Relaxed structures: I-42d CdSiAs2(101) on Pbca PdSe2(001)

2 cells of CdSiAs2(101) on 2 of PdSe2(001), with [010] along [100]; the film is strained by −2.1% and −4.9% in the plane and +2.7% along its normal. The learned potential PET-MAD placed the film on the substrate, for up to three pairs of terminations. DFT then relaxed up to 6 Å on each side of the interface, with the rest of the substrate held and the rest of the film rigid, and the same atoms of each slab alone.

The interface (40 As, 20 Cd, 24 Pd, 48 Se and 20 Si atoms), relaxed in r2SCAN+rVV10:
152
Lattice="5.7768 0 0 0 11.8019 0 0 0 64" pbc="T T F"
Se 3.528 2.279 7.652
Se 5.144 5.23 7.653
Se 3.528 8.18 7.652
Se 5.144 11.131 7.653
Pd 2.916 0.036 8.438
Pd 5.754 2.988 8.442
Pd 2.916 5.937 8.438
Pd 5.754 8.889 8.442
Se 0.643 0.716 9.097
Se 2.252 3.667 9.097
Se 0.643 6.617 9.097
Se 2.252 9.568 9.097
Se 3.531 0.692 11.463
Se 5.135 3.641 11.464
Se 3.531 6.592 11.463
Se 5.135 9.542 11.464
Pd 0 0 12.168
Pd 2.888 2.95 12.168
Pd 0 5.901 12.168
Pd 2.888 8.851 12.168
Se 0.646 2.25 12.89
Se 2.242 5.2 12.89
Se 0.646 8.151 12.89
Se 2.242 11.101 12.89
Se 3.534 2.25 15.319
Se 5.131 5.2 15.319
Se 3.534 8.151 15.319
Se 5.131 11.101 15.319
Pd 2.888 0 16.041
Pd 0 2.95 16.041
Pd 2.888 5.901 16.041
Pd 0 8.851 16.041
Se 0.646 0.701 16.762
Se 2.242 3.651 16.762
Se 0.646 6.601 16.762
Se 2.242 9.552 16.762
Se 3.534 0.701 19.191
Se 5.131 3.651 19.191
Se 3.534 6.601 19.191
Se 5.131 9.552 19.191
Pd 0 0 19.913
Pd 2.888 2.95 19.913
Pd 0 5.901 19.913
Pd 2.888 8.851 19.913
Se 0.646 2.25 20.635
Se 2.242 5.2 20.635
Se 0.646 8.151 20.635
Se 2.242 11.101 20.635
Se 3.534 2.25 23.064
Se 5.131 5.2 23.064
Se 3.534 8.151 23.064
Se 5.131 11.101 23.064
Pd 2.888 0 23.786
Pd 0 2.95 23.786
Pd 2.888 5.901 23.786
Pd 0 8.851 23.786
Se 0.643 0.708 24.505
Se 2.241 3.643 24.506
Se 0.647 6.597 24.497
Se 2.245 9.555 24.513
Se 3.519 6.686 26.572
Se 5.12 9.859 26.655
Se 3.432 0.975 26.938
Se 5.106 3.709 27.035
Pd 0.019 6.053 27.319
Pd 2.882 9.017 27.297
Pd 5.693 0.233 27.656
Pd 2.84 3.172 27.784
Se 0.655 8.344 27.994
Se 2.263 5.482 28.245
Se 2.148 11.234 28.191
Se 0.609 2.448 28.634
As 3.665 8.786 29.75
Cd 4.67 6.348 29.832
Cd 4.998 11.002 30.276
As 3.498 1.281 30.872
As 1.079 6.542 31.363
Si 2.251 8.562 31.578
Si 5.028 2.755 31.777
As 3.873 4.731 31.99
As 1.031 10.499 32.12
Si 2.349 0.502 32.807
Si 5.2 6.414 32.988
As 0.881 2.248 33.303
As 3.737 8.197 33.365
Cd 2.361 4.233 34.165
Cd 5.26 10.138 34.208
As 3.49 0.154 34.848
As 0.617 6.017 34.94
Cd 5.232 2.001 35.517
Cd 2.343 7.902 35.517
As 3.705 3.896 36.445
As 0.817 9.797 36.445
Si 5.184 5.623 36.861
Si 2.295 11.524 36.861
As 1.036 1.534 37.546
As 3.924 7.436 37.546
Si 2.296 3.347 38.229
Si 5.184 9.248 38.229
As 0.818 5.075 38.644
As 3.706 10.976 38.644
Cd 5.231 1.068 39.574
Cd 2.342 6.968 39.574
As 3.463 2.869 40.211
As 0.575 8.77 40.211
Cd 5.232 4.668 40.849
Cd 2.343 10.569 40.849
As 0.817 0.662 41.776
As 3.705 6.563 41.776
Si 2.295 2.389 42.193
Si 5.184 8.29 42.193
As 1.036 4.202 42.878
As 3.924 10.103 42.878
Si 5.184 0.114 43.561
Si 2.296 6.014 43.561
As 3.706 1.841 43.976
As 0.818 7.742 43.976
Cd 5.231 3.735 44.906
Cd 2.342 9.636 44.906
As 3.463 5.536 45.543
As 0.575 11.437 45.543
Cd 2.343 1.435 46.181
Cd 5.232 7.336 46.181
As 0.817 3.329 47.108
As 3.705 9.23 47.108
Si 2.295 5.057 47.525
Si 5.184 10.958 47.525
As 3.924 0.968 48.21
As 1.036 6.869 48.21
Si 5.184 2.781 48.892
Si 2.296 8.682 48.892
As 3.706 4.508 49.308
As 0.818 10.409 49.308
Cd 2.342 0.501 50.237
Cd 5.231 6.402 50.237
As 3.499 8.265 50.838
As 0.573 2.329 50.897
Cd 2.297 4.188 51.478
Cd 5.317 9.984 51.593
As 3.769 0.163 52.388
As 0.835 6.123 52.43
Si 2.347 7.866 52.828
Si 5.148 1.973 52.92
As 3.898 3.844 53.521
Si 1.98 11.513 53.716
As 0.97 9.498 53.789
Si 5.193 5.681 54.271
As 3.967 7.686 54.545
As 0.575 1.18 54.788
Cd 1.855 3.424 55.111
Cd 2.135 6.602 55.889
As 0.23 5.07 56.388

The strained slab of I-42d CdSiAs2(101) alone (40 As, 20 Cd and 20 Si atoms), relaxed in r2SCAN+rVV10:
80
Lattice="5.7768 0 0 0 11.8019 0 0 0 40.32" pbc="T T F"
As 3.088 9.24 6.635
Cd 4.994 7.704 7.142
Cd 4.71 10.883 7.905
As 3.448 1.34 8.266
As 1.067 6.638 8.492
Si 2.29 8.648 8.772
As 3.835 4.824 9.253
Si 4.823 2.796 9.387
As 0.979 10.482 9.483
Si 2.242 0.524 10.127
Si 5.215 6.466 10.204
As 0.881 2.351 10.639
As 3.715 8.219 10.607
Cd 2.411 4.341 11.451
Cd 5.186 10.144 11.553
As 3.445 0.195 12.136
As 0.595 6.064 12.193
Cd 5.219 2.024 12.802
Cd 2.33 7.925 12.802
As 3.692 3.919 13.729
As 0.804 9.82 13.729
Si 5.171 5.646 14.146
Si 2.282 11.547 14.146
As 1.022 1.558 14.83
As 3.911 7.459 14.83
Si 2.283 3.371 15.513
Si 5.171 9.271 15.513
As 0.805 5.098 15.928
As 3.693 10.999 15.928
Cd 5.218 1.091 16.858
Cd 2.329 6.992 16.858
As 3.45 2.892 17.495
As 0.562 8.793 17.495
Cd 5.219 4.692 18.133
Cd 2.33 10.593 18.133
As 0.804 0.686 19.061
As 3.692 6.587 19.061
Si 2.282 2.413 19.477
Si 5.171 8.314 19.477
As 1.022 4.225 20.162
As 3.911 10.126 20.162
Si 5.171 0.137 20.845
Si 2.283 6.038 20.845
As 3.693 1.865 21.26
As 0.805 7.765 21.26
Cd 5.218 3.758 22.19
Cd 2.329 9.659 22.19
As 3.45 5.559 22.827
As 0.562 11.46 22.827
Cd 2.33 1.458 23.465
Cd 5.219 7.359 23.465
As 0.804 3.353 24.392
As 3.692 9.254 24.392
Si 2.282 5.08 24.809
Si 5.171 10.981 24.809
As 3.911 0.992 25.494
As 1.022 6.893 25.494
Si 5.171 2.804 26.177
Si 2.283 8.705 26.177
As 3.693 4.532 26.592
As 0.805 10.433 26.592
Cd 2.329 0.525 27.522
Cd 5.218 6.426 27.522
As 3.486 8.289 28.122
As 0.559 2.352 28.181
Cd 2.284 4.212 28.762
Cd 5.304 10.008 28.877
As 3.756 0.186 29.672
As 0.822 6.147 29.714
Si 2.334 7.89 30.113
Si 5.135 1.997 30.204
As 3.885 3.867 30.805
Si 1.967 11.536 31
As 0.957 9.522 31.073
Si 5.18 5.704 31.555
As 3.954 7.71 31.829
As 0.561 1.204 32.072
Cd 1.842 3.447 32.395
Cd 2.122 6.625 33.174
As 0.217 5.093 33.672
